Relaxed structures from a DFT study of these cases:
- an In vacancy with added H near the interface of amorphous Al2O3 on amorphous In3GaZn2O8
- an In vacancy near the interface of amorphous Al2O3 on amorphous In3GaZn2O8

They can include metastable forms and reference structures, such as a clean host or a free molecule. Learned potentials proposed many of the starting structures, and made any amorphous part.

A periodic cell (Al52Ga10In29O158Zn20, charge -1, net moment 2 μB), relaxed in r2SCAN:
269
Lattice="11 0 0 0 11 0 0 0 26.1985" pbc="T T T"
O 7.53 9.44 0.243
O 0.367 10.119 0.184
In 8.315 3.483 0.304
In 2.548 3.777 0.6
O 5.59 7.104 0.606
Zn 6.883 0.187 0.844
Zn 3.548 0.401 0.762
O 9.251 5.181 0.98
O 5.951 3.16 1.15
Ga 5.748 5.216 1.055
In 3.511 7.464 1.087
In 9.392 9.146 1.122
O 1.356 7.765 1.161
O 3.864 5.223 1.409
In 0.109 6.061 1.414
Zn 0.045 2.505 1.562
O 9.18 2.274 1.73
O 3.278 9.724 1.717
O 3.284 2.088 1.895
Zn 1.341 9.751 1.943
O 1.033 4.044 2.256
O 9.424 7.505 2.424
O 5.839 0.133 2.469
O 0.853 0.874 2.551
O 8.834 10.563 2.589
Zn 8.463 5.719 2.679
In 5.316 2.148 2.834
O 6.533 5.63 2.768
O 3.974 7.313 3.142
Zn 4.148 5.234 3.41
Ga 10.328 0.177 3.484
Ga 2.334 1.614 3.459
In 4.317 9.543 3.541
Zn 8.87 2.762 3.556
O 0.578 6.571 3.607
O 0.223 9.503 3.595
O 7.151 2.017 3.963
O 9.446 4.546 4.021
Ga 10.173 7.766 4.131
O 4.723 3.584 4.22
O 6.168 8.982 4.221
In 7.277 10.763 4.213
O 3.593 0.483 4.26
In 0.661 4.501 4.316
Zn 2.332 7.196 4.252
In 6.435 6.938 4.579
O 9.987 1.508 4.657
O 2.674 5.371 4.807
O 1.779 2.661 4.863
O 8.535 7.184 5.041
O 2.971 8.8 5.166
Zn 1.18 9.538 5.331
In 6.336 2.936 5.675
O 6.848 5.048 5.733
O 8.792 10.205 5.677
O 10.851 8.168 5.87
O 6.342 0.594 6.027
Zn 4.283 0.611 6.077
In 8.966 5.059 6.065
In 3.187 4.024 6.211
O 0.124 4.919 6.31
O 5.198 7.041 6.29
Zn 1.248 1.653 6.482
In 9.143 1.056 6.591
O 4.516 2.481 6.645
O 8.175 3.012 6.806
O 1.311 10.723 6.793
In 8.877 8.478 6.936
Zn 0.396 6.665 7.058
In 3.913 8.395 7.089
Zn 5.878 5.588 7.372
O 10.698 1.902 7.53
O 9.373 6.491 7.628
O 4.29 10.418 7.635
O 2.123 2.974 7.702
O 1.812 7.872 7.829
O 4.203 4.87 8.129
O 7.16 8.874 8.105
In 6.417 10.918 8.057
Ga 0.959 9.592 8.177
O 8.359 0.652 8.576
In 3.995 2.758 8.746
O 10.234 9.153 8.677
O 5.942 1.908 8.941
In 7.818 2.894 8.926
In 0.364 3.07 9.027
O 6.879 4.976 8.993
O 4.227 8.141 9.226
Zn 8.694 5.753 9.272
O 9.543 4.015 9.695
Zn 2.447 7.492 9.703
O 1.725 9.871 9.837
O 3.183 1.293 10.037
In 3.814 10.245 9.961
In 6.705 8.419 10.096
O 5.885 10.428 10.124
In 5.01 5.469 10.196
Ga 10.319 8.227 10.309
O 1.76 3.741 10.374
O 8.711 7.321 10.425
O 10.653 1.522 10.5
O 0.696 7.026 10.475
In 8.992 0.198 10.592
Zn 1.342 0.619 10.681
O 4.625 3.48 10.755
Zn 5.941 1.952 10.973
O 7.903 2.018 10.972
O 3.232 6.304 10.966
O 6.167 6.833 11.276
Ga 3 2.832 11.55
In 1.452 5.391 11.632
O 10.216 9.603 11.599
O 7.443 9.958 11.586
In 9.472 3.123 11.816
Zn 7.941 6.407 12.042
O 3.906 9.771 12.051
O 2.007 1.468 12.315
O 10.932 4.388 12.615
O 8.079 4.596 12.558
O 5.258 1.448 12.69
Zn 5.588 10.525 12.658
O 2.908 4.3 12.785
O 9.973 1.443 13.274
Ga 10.055 8.94 13.332
O 8.578 7.741 13.358
In 2.651 9.11 13.51
Ga 0.808 1.281 13.64
O 0.662 8.053 13.753
Zn 4.046 5.413 13.856
O 5.689 4.231 14.132
O 3.509 7.289 14.063
Ga 5.751 2.376 14.159
Al 7.608 4.313 14.226
Al 0.114 4.184 14.344
O 1.304 10.676 14.367
O 7.592 2.529 14.5
O 6.24 10.248 14.51
In 7.215 8.445 14.686
O 0.87 2.683 14.811
O 9.439 9.881 14.838
O 1.258 5.371 14.892
O 9.493 4.474 15.014
In 9.046 1.131 15.165
Al 0.826 7.035 15.203
O 7.374 5.732 15.386
O 3.147 9.345 15.627
O 5.147 1.579 15.778
O 10.179 7.201 15.927
Al 3.699 7.605 15.89
O 5.665 7.616 15.907
O 4.039 5.724 15.957
Al 6.011 0.024 16.095
Al 9.036 5.84 16.056
Al 1.803 10.401 16.084
Al 5.775 5.75 16.344
Al 9.754 8.932 16.349
O 2.869 3.417 16.407
Al 2.341 5.147 16.488
O 1.993 7.064 16.499
Al 1.196 2.532 16.598
O 7.673 0.387 16.654
O 10.28 1.906 16.741
O 8.063 8.502 16.691
O 1.995 0.97 16.814
Al 4.44 2.82 16.91
O 0.325 9.62 16.889
O 0.445 4.149 17.155
O 5.718 4.081 17.172
O 5.479 9.842 17.315
Al 9.726 3.43 17.494
Al 6.478 8.224 17.49
O 8.851 5.03 17.601
O 7.971 2.773 17.886
O 6.599 6.332 17.949
O 4.007 7.733 17.883
Al 7.207 4.352 18.13
Al 7.85 1.09 18.281
O 2.472 5.238 18.317
O 2.603 10.162 18.253
O 4.191 1.889 18.384
Al 4.128 9.392 18.354
Al 0.852 9.536 18.631
Al 2.515 1.008 18.658
O 1.373 2.442 18.736
Al 2.688 6.908 18.759
Al 1.08 4.301 18.99
O 6.445 0.499 19.196
O 1.31 7.922 19.157
O 6.775 8.5 19.24
O 10.132 9.008 19.216
O 9.278 0.747 19.305
O 10.108 3.368 19.293
O 0.752 0.108 19.549
Al 10.838 1.742 19.522
O 0.001 5.653 19.492
Al 7.178 6.76 19.66
Al 5.034 1.473 19.919
O 7.439 4.682 19.884
Al 10.649 7.363 19.887
Al 9.386 4.968 19.984
O 8.887 6.752 20.012
O 4.523 9.349 20.152
Al 9.458 10.247 20.242
Al 6.363 9.939 20.32
O 3.324 0.834 20.386
O 3.417 6.734 20.415
O 1.856 4.206 20.796
O 5.842 2.802 20.906
O 5.904 6.367 20.856
O 7.962 10.125 21.093
Al 4.773 7.726 21.228
O 0.421 1.832 21.256
Al 6.069 4.617 21.281
Al 0.927 0.123 21.434
O 5.534 0.332 21.419
Al 2.916 5.448 21.498
Al 3.764 10.447 21.488
O 0.095 7.402 21.616
O 2.061 9.777 21.556
O 9.713 4.654 21.72
O 10.393 10.332 21.724
Al 1.374 3.044 22.028
O 6.13 8.729 21.964
Al 6.39 1.692 22.238
O 4.324 4.547 22.152
Al 1.673 8.096 22.361
Al 0.109 5.726 22.515
O 3.604 8.193 22.551
O 8.088 2.111 22.682
O 1.895 6.253 22.686
Al 7.542 9.447 22.664
O 7.115 4.741 22.802
Al 8.676 3.841 22.892
O 2.759 2.359 22.955
O 0.665 4.02 23.257
O 3.928 10.847 23.322
O 0.971 0.367 23.441
Al 10.457 9.949 23.431
Al 4.099 3.391 23.488
O 8.985 8.825 23.482
O 7.011 10.927 23.643
O 5.544 2.352 23.665
Al 2.606 0.838 23.87
O 0.738 8.746 23.859
O 10.154 5.939 23.987
O 4.995 6.351 24.089
Al 8.311 1.165 24.221
Al 6.546 5.68 24.223
Al 4.118 7.814 24.18
Al 5.353 10.707 24.374
O 9.261 3.508 24.537
Al 9.302 7.346 24.481
O 9.774 0.253 24.552
O 7.577 7.031 24.815
O 5.361 9.001 24.805
Al 10.967 4.08 24.865
Al 0.457 0.691 25.34
O 3.987 3.387 25.269
O 2.808 8.014 25.332
O 2.287 0.757 25.557
O 7.425 1.727 25.648
Al 5.655 2.569 25.592
O 6.576 4.53 25.566
Al 1.012 8.424 25.635
O 5.146 0.721 25.821
O 0.312 2.435 25.787
Al 6.555 8.139 25.804
O 1.04 5.014 25.947
O 10.238 7.832 25.883

A periodic cell (Al52Ga10In29O158Zn20, charge -3), relaxed in r2SCAN:
269
Lattice="11 0 0 0 11 0 0 0 26.1985" pbc="T T T"
O 7.538 9.444 0.227
O 0.378 10.118 0.172
In 8.3 3.492 0.31
In 2.546 3.78 0.599
O 5.581 7.112 0.588
Zn 3.557 0.402 0.768
Zn 6.926 0.198 0.864
O 9.249 5.186 0.972
O 5.944 3.157 1.134
Ga 5.744 5.22 1.055
In 3.505 7.47 1.088
O 1.35 7.76 1.144
In 9.392 9.138 1.132
O 3.859 5.232 1.39
In 0.11 6.053 1.427
Zn 0.032 2.5 1.57
O 9.165 2.284 1.73
O 3.273 9.722 1.711
O 3.264 2.096 1.871
Zn 1.337 9.754 1.95
O 1.024 4.047 2.244
O 5.837 0.138 2.443
O 9.428 7.496 2.417
O 0.839 0.874 2.549
O 8.824 10.572 2.57
O 6.54 5.643 2.744
Zn 8.467 5.71 2.695
In 5.309 2.143 2.831
O 3.96 7.309 3.136
Zn 4.144 5.243 3.412
Ga 10.316 0.166 3.498
Ga 2.323 1.633 3.453
Zn 8.86 2.751 3.576
O 0.575 6.569 3.595
O 0.211 9.499 3.582
In 4.304 9.545 3.553
O 7.136 2.022 3.959
O 9.444 4.536 4.022
Ga 10.158 7.75 4.144
O 3.615 0.518 4.213
O 4.741 3.6 4.171
O 6.173 8.985 4.183
In 7.268 10.778 4.242
In 0.658 4.502 4.322
Zn 2.327 7.201 4.281
In 6.438 6.94 4.593
O 9.946 1.482 4.668
O 1.746 2.664 4.849
O 2.666 5.367 4.791
O 8.527 7.169 5.026
O 2.958 8.824 5.146
Zn 1.16 9.526 5.349
In 6.312 2.949 5.69
O 6.835 5.061 5.743
O 8.777 10.193 5.693
O 10.829 8.161 5.861
O 6.343 0.625 6.026
Zn 4.265 0.664 6.054
In 8.958 5.036 6.089
In 3.146 4.114 6.295
O 0.127 4.953 6.298
O 5.175 7.053 6.265
Zn 1.23 1.675 6.497
In 9.126 1.035 6.648
O 4.466 2.529 6.608
O 8.156 3.022 6.803
O 1.191 10.744 6.785
In 8.862 8.487 6.998
Zn 0.383 6.684 7.093
In 3.935 8.424 7.126
Zn 5.86 5.627 7.401
O 10.654 2.023 7.484
O 4.254 10.467 7.55
O 9.347 6.478 7.629
O 2.094 2.981 7.714
O 1.829 7.874 7.786
O 4.166 4.897 8.093
In 6.376 10.94 8.077
O 7.17 8.911 8.181
Ga 0.971 9.568 8.173
O 8.345 0.661 8.627
O 10.259 9.087 8.664
In 3.97 2.796 8.767
O 5.935 1.984 8.854
In 7.819 2.893 8.947
O 6.845 5.018 9.017
In 0.339 3.06 9.068
O 4.28 8.229 9.207
Zn 8.654 5.796 9.303
O 9.513 4.036 9.701
Zn 2.5 7.466 9.716
O 1.712 9.9 9.818
O 3.181 1.304 10.039
In 3.803 10.237 9.98
O 5.827 10.586 10.116
In 5.043 5.509 10.291
Ga 10.37 8.202 10.329
In 6.737 8.594 10.254
O 1.771 3.692 10.381
O 10.589 1.511 10.51
O 0.7 6.973 10.479
O 8.733 7.348 10.456
Zn 1.299 0.62 10.656
In 8.904 0.172 10.771
O 4.636 3.478 10.756
Zn 5.883 1.846 10.897
O 7.856 2.042 11.004
O 3.279 6.289 10.996
O 6.21 6.903 11.339
Ga 3.023 2.791 11.596
In 1.549 5.353 11.638
O 10.337 9.585 11.615
In 9.462 3.145 11.807
O 7.566 9.881 11.847
Zn 7.975 6.431 12.063
O 3.967 9.762 12.076
O 1.986 1.401 12.293
Zn 5.75 10.523 12.543
O 10.941 4.394 12.606
O 8.085 4.607 12.58
O 5.234 1.434 12.677
O 2.854 4.147 12.886
O 9.959 1.421 13.263
Ga 10.07 8.909 13.313
O 8.689 7.61 13.488
In 2.684 9.105 13.495
Ga 0.799 1.264 13.619
Zn 3.983 5.364 13.806
O 0.69 8.069 13.816
Ga 5.736 2.368 14.125
O 3.462 7.252 14.084
O 5.686 4.228 14.163
Al 7.601 4.293 14.231
Al 0.148 4.178 14.323
O 1.314 10.675 14.371
O 7.583 2.512 14.502
O 6.221 10.265 14.518
In 7.256 8.519 14.607
O 0.849 2.655 14.813
O 9.443 9.87 14.827
O 1.266 5.362 14.937
O 9.534 4.439 15.048
In 9.047 1.118 15.149
Al 0.861 7.034 15.239
O 7.398 5.673 15.418
O 3.144 9.322 15.649
O 5.15 1.58 15.775
Al 3.721 7.584 15.88
O 5.689 7.603 15.864
O 4.043 5.709 15.971
Al 9.062 5.83 16.049
O 10.218 7.183 15.985
Al 6.013 0.03 16.088
Al 1.798 10.39 16.063
Al 5.783 5.728 16.298
Al 9.763 8.914 16.329
O 2.869 3.389 16.415
Al 2.361 5.12 16.491
Al 1.194 2.509 16.584
O 2.015 7.043 16.564
O 7.677 0.388 16.653
O 8.071 8.502 16.666
O 1.994 0.948 16.827
O 10.28 1.88 16.758
Al 4.45 2.813 16.9
O 0.329 9.616 16.89
O 0.457 4.119 17.172
O 5.716 4.073 17.18
O 5.487 9.842 17.308
Al 6.486 8.213 17.445
Al 9.735 3.427 17.471
O 8.877 5.036 17.62
O 7.976 2.783 17.874
O 6.609 6.323 17.933
O 4.038 7.725 17.881
Al 7.213 4.367 18.108
Al 7.858 1.098 18.267
O 2.485 5.209 18.328
Al 4.136 9.385 18.335
O 2.611 10.157 18.29
O 4.199 1.881 18.381
Al 0.853 9.532 18.627
Al 2.529 1.004 18.652
Al 2.674 6.904 18.695
O 1.383 2.423 18.758
Al 1.082 4.284 18.984
O 6.455 0.504 19.191
O 1.307 7.917 19.152
O 6.778 8.499 19.212
O 10.132 9.003 19.219
O 9.272 0.751 19.31
O 10.112 3.36 19.288
Al 10.839 1.736 19.514
O 0.01 5.646 19.494
O 0.732 0.093 19.56
Al 7.179 6.763 19.634
Al 5.041 1.472 19.912
O 7.437 4.676 19.874
Al 10.65 7.357 19.875
Al 9.386 4.962 19.953
O 8.887 6.747 20
O 4.532 9.352 20.144
Al 9.467 10.249 20.235
Al 6.371 9.935 20.294
O 3.329 0.839 20.391
O 3.407 6.741 20.387
O 1.853 4.199 20.796
O 5.904 6.369 20.835
O 5.845 2.801 20.902
O 7.965 10.116 21.079
Al 4.767 7.725 21.201
O 0.415 1.827 21.26
Al 6.075 4.62 21.261
Al 0.925 0.12 21.433
O 5.542 0.329 21.412
Al 2.914 5.452 21.468
Al 3.769 10.447 21.477
O 0.09 7.404 21.607
O 2.063 9.777 21.554
O 9.709 4.652 21.701
O 10.389 10.333 21.729
Al 1.369 3.041 22.026
O 6.13 8.721 21.953
O 4.323 4.551 22.132
Al 6.393 1.692 22.232
Al 1.672 8.091 22.347
Al 0.101 5.724 22.499
O 3.604 8.185 22.538
Al 7.537 9.448 22.65
O 8.09 2.115 22.676
O 1.89 6.246 22.667
O 7.114 4.747 22.791
Al 8.678 3.85 22.884
O 2.759 2.363 22.953
O 0.652 4.014 23.253
O 3.932 10.848 23.312
O 0.978 0.365 23.44
Al 10.454 9.945 23.431
Al 4.101 3.4 23.474
O 8.979 8.828 23.473
O 7.013 10.932 23.631
O 5.545 2.358 23.653
O 0.737 8.742 23.849
Al 2.613 0.841 23.866
O 10.137 5.946 23.963
O 4.99 6.347 24.075
Al 8.315 1.171 24.216
Al 6.543 5.683 24.215
Al 4.119 7.813 24.17
Al 5.356 10.71 24.368
O 9.776 0.254 24.545
O 9.254 3.509 24.532
Al 9.295 7.35 24.472
O 7.57 7.037 24.805
O 5.364 9.002 24.788
Al 10.964 4.062 24.867
Al 0.465 0.686 25.337
O 3.985 3.393 25.253
O 2.809 8.018 25.32
O 2.295 0.76 25.552
O 7.426 1.726 25.642
Al 5.647 2.565 25.586
O 6.576 4.538 25.557
Al 1.01 8.425 25.629
O 5.141 0.726 25.805
O 0.305 2.426 25.785
Al 6.555 8.147 25.799
O 1.033 5.01 25.936
O 10.23 7.845 25.868

A periodic cell (Al52Ga10In29O158Zn20, charge -1), relaxed in r2SCAN:
269
Lattice="11 0 0 0 11 0 0 0 26.1985" pbc="T T T"
O 7.545 9.485 0.234
O 0.334 10.076 0.202
In 8.23 3.535 0.389
O 5.53 7.162 0.613
In 2.543 3.745 0.663
Zn 3.597 0.357 0.785
Zn 7.014 0.264 0.86
O 9.221 5.195 0.997
Ga 5.712 5.268 1.062
In 3.457 7.466 1.116
In 9.402 9.125 1.079
O 5.952 3.193 1.155
O 1.31 7.739 1.155
O 3.836 5.226 1.426
In 0.089 6.026 1.423
O 9.153 2.257 1.702
Zn 0.03 2.386 1.654
O 3.259 9.693 1.743
O 3.264 2.046 1.919
Zn 1.324 9.752 1.97
O 1.012 3.966 2.271
O 5.859 0.146 2.415
O 9.436 7.497 2.38
O 8.825 10.569 2.523
O 0.847 0.779 2.61
O 6.524 5.65 2.746
Zn 8.452 5.742 2.711
In 5.304 2.136 2.819
O 3.918 7.277 3.165
Zn 4.095 5.212 3.45
Ga 2.326 1.556 3.503
Zn 8.834 2.769 3.52
Ga 10.261 0.072 3.572
O 0.56 6.505 3.593
O 0.203 9.432 3.604
In 4.253 9.481 3.585
O 7.137 2.014 3.963
O 9.42 4.533 4.02
Ga 10.184 7.728 4.09
In 7.23 10.744 4.148
O 4.713 3.562 4.204
O 6.134 8.961 4.203
O 3.629 0.45 4.262
In 0.636 4.429 4.327
Zn 2.298 7.126 4.311
O 10.044 1.573 4.577
In 6.393 6.915 4.556
O 2.618 5.285 4.831
O 1.765 2.592 4.914
O 8.52 7.155 4.967
O 2.866 8.787 5.162
Zn 1.103 9.522 5.386
O 8.929 10.217 5.429
In 6.293 2.96 5.654
O 6.832 5.068 5.731
O 10.822 8.095 5.865
O 6.412 0.537 6.022
Zn 4.345 0.572 6.071
In 8.947 5.033 6.073
O 4.936 6.908 6.069
In 3.12 3.963 6.289
O 0.107 4.873 6.306
In 9.151 1.077 6.42
Zn 1.138 1.639 6.557
O 4.522 2.43 6.65
O 8.11 3.006 6.767
In 8.887 8.441 6.785
O 1.066 10.708 6.853
Zn 0.379 6.595 7.091
In 3.839 8.308 7.058
Zn 5.723 5.638 7.293
O 10.54 2.092 7.527
O 9.38 6.464 7.636
O 4.304 10.316 7.557
O 2.126 2.816 7.776
O 1.749 7.825 7.831
O 7.127 8.724 7.79
In 6.426 10.736 8.025
O 4.144 4.753 8.1
Ga 0.95 9.535 8.247
O 8.418 0.472 8.335
In 7.991 2.564 8.841
In 4.054 2.662 8.775
O 10.187 9.219 8.813
O 6.051 1.798 8.945
O 6.64 5.692 8.959
In 0.424 3.036 9.132
O 4.338 7.979 9.104
Zn 8.608 5.637 9.225
O 9.389 3.883 9.695
In 6.534 7.931 9.685
Zn 2.301 7.506 9.781
O 1.865 9.7 9.833
In 4.03 10.012 9.918
O 3.484 1.055 9.975
In 9.398 0.02 10.137
O 6.142 10.052 10.101
O 10.979 1.305 10.326
In 4.79 5.49 10.259
Ga 10.173 8.068 10.339
O 1.878 3.773 10.389
O 8.556 7.233 10.388
O 0.505 6.896 10.54
Zn 1.718 0.53 10.683
O 4.694 3.409 10.759
Zn 5.958 1.642 10.922
O 8.047 1.592 10.868
O 3.096 6.372 11.048
O 6.031 6.77 11.369
O 9.947 9.533 11.539
Ga 3.079 2.961 11.654
In 1.419 5.376 11.804
In 9.25 2.945 11.861
Zn 7.784 6.394 12.049
O 3.591 9.957 12.033
O 2.153 1.51 12.307
O 10.894 3.972 12.402
O 8.046 4.568 12.584
O 5.369 1.324 12.708
O 2.937 4.264 12.931
Zn 5.108 10.427 13.082
O 10.035 1.421 13.293
Ga 9.853 9.035 13.308
O 8.463 7.776 13.377
O 5.047 8.193 13.497
In 2.44 9.253 13.511
Ga 0.878 1.45 13.577
O 0.565 8.327 13.731
Zn 4.17 5.273 13.886
O 0.846 5.688 13.994
O 3.891 7.402 13.997
Al 10.972 4.207 14.131
Ga 5.847 2.273 14.163
O 5.736 4.119 14.183
Al 7.597 4.303 14.262
O 1.363 10.892 14.435
O 7.68 2.501 14.484
In 6.889 8.309 14.585
O 6.333 10.348 14.595
O 0.904 2.863 14.767
O 9.464 9.992 14.839
O 9.448 4.526 15.023
Al 0.666 7.066 14.971
In 9.132 1.126 15.183
O 7.3 5.778 15.388
O 3.016 9.281 15.602
O 5.235 1.588 15.836
O 10.145 7.266 15.864
O 4.06 5.734 15.953
Al 8.974 5.947 16.02
Al 3.674 7.608 15.962
O 1.946 6.849 16.123
O 5.584 7.633 16.12
Al 1.786 10.479 16.129
Al 6.124 0.053 16.194
Al 9.716 8.993 16.293
O 2.944 3.459 16.418
Al 1.237 2.622 16.525
Al 5.768 5.803 16.458
Al 2.417 5.146 16.648
O 8.042 8.504 16.617
O 7.78 0.416 16.738
O 10.366 2.031 16.715
O 2.012 1.063 16.834
Al 4.511 2.841 16.927
O 0.291 9.682 16.898
O 0.593 4.305 17.059
O 5.743 4.131 17.24
Al 9.782 3.554 17.418
O 5.478 9.871 17.37
Al 6.554 8.293 17.529
O 8.883 5.131 17.577
O 8.037 2.864 17.864
O 3.8 7.774 17.893
O 6.633 6.363 18.024
Al 7.255 4.423 18.164
O 2.596 10.233 18.216
Al 7.897 1.195 18.322
O 4.22 1.95 18.412
O 2.514 5.323 18.421
Al 4.098 9.42 18.374
Al 0.829 9.616 18.634
Al 2.535 1.093 18.666
O 1.423 2.547 18.765
Al 1.082 4.369 19.039
Al 2.672 6.96 18.969
O 6.475 0.585 19.192
O 10.2 3.481 19.21
O 1.295 8.001 19.162
O 9.316 0.862 19.344
O 6.804 8.55 19.273
O 10.126 9.092 19.251
O 0.776 0.19 19.544
Al 10.88 1.832 19.515
O 0.02 5.756 19.454
Al 7.195 6.809 19.722
O 7.491 4.728 19.917
Al 10.642 7.446 19.91
Al 5.06 1.541 19.956
Al 9.423 5.036 19.969
O 8.904 6.813 20.057
O 4.522 9.374 20.16
Al 6.367 10.011 20.319
Al 9.461 10.346 20.26
O 3.33 0.889 20.392
O 3.405 6.791 20.559
O 1.82 4.308 20.884
O 5.905 6.404 20.891
O 5.874 2.846 20.96
O 7.961 10.22 21.092
O 0.428 1.897 21.259
Al 6.107 4.646 21.333
Al 4.801 7.779 21.319
Al 0.941 0.187 21.443
O 5.543 0.382 21.4
Al 3.773 10.505 21.49
O 9.817 4.641 21.65
Al 2.912 5.496 21.641
O 0.129 7.44 21.626
O 2.065 9.828 21.551
O 10.402 10.398 21.731
O 6.148 8.801 21.987
Al 1.344 3.099 22.079
O 4.332 4.581 22.211
Al 6.467 1.701 22.303
Al 1.677 8.159 22.398
Al 0.083 5.764 22.537
O 3.596 8.274 22.598
O 8.133 2.288 22.688
Al 7.534 9.583 22.68
O 7.153 4.855 22.841
O 1.86 6.301 22.807
O 2.735 2.41 22.999
Al 8.782 4.079 22.975
O 0.618 4.041 23.337
O 3.955 10.916 23.305
O 0.985 0.416 23.436
Al 10.435 10.009 23.434
Al 4.104 3.407 23.522
O 8.959 8.907 23.482
O 7.004 0.091 23.586
O 5.554 2.399 23.69
O 9.799 5.899 23.784
Al 2.62 0.86 23.885
O 0.722 8.808 23.864
O 4.965 6.43 24.073
Al 6.514 5.764 24.245
Al 4.108 7.899 24.227
Al 8.49 1.483 24.261
Al 9.211 7.386 24.433
Al 5.382 10.799 24.371
O 9.8 0.325 24.567
O 9.309 3.36 24.596
O 7.512 7.121 24.847
O 5.348 9.093 24.824
Al 0.039 3.847 24.972
O 3.967 3.392 25.302
Al 0.5 0.614 25.367
O 2.78 8.045 25.353
O 2.319 0.631 25.563
Al 5.641 2.577 25.608
O 6.555 4.61 25.583
Al 0.986 8.412 25.633
O 7.426 1.786 25.661
O 5.148 0.77 25.833
O 10.23 7.781 25.803
Al 6.513 8.218 25.843
O 0.413 2.33 25.875
O 0.993 4.954 25.967
